Relaxed crystal structures

Th3C2Br (P63/mmc), relaxed in r2SCAN:
{"group": "P6_3/mmc", "cell": {"a": 3.791, "c": 21.523}, "sites": [["Th", "2a", 0, 0, 0], ["Th", "4f", "1/3", "2/3", 0.1343], ["C", "4f", "1/3", "2/3", 0.5781], ["Br", "2b", 0, 0, 0.25]]}

Lu3CdC2 (P63/mmc), relaxed in r2SCAN:
{"group": "P6_3/mmc", "cell": {"a": 3.505, "c": 21.85}, "sites": [["Lu", "2a", 0, 0, 0], ["Lu", "4f", "1/3", "2/3", 0.1213], ["Cd", "2b", 0, 0, 0.25], ["C", "4f", "1/3", "2/3", 0.5702]]}

Th3C2Cl (P63/mmc), relaxed in r2SCAN:
{"group": "P6_3/mmc", "cell": {"a": 3.781, "c": 20.712}, "sites": [["Th", "2a", 0, 0, 0], ["Th", "4f", "1/3", "2/3", 0.1403], ["C", "4f", "1/3", "2/3", 0.5808], ["Cl", "2b", 0, 0, 0.25]]}
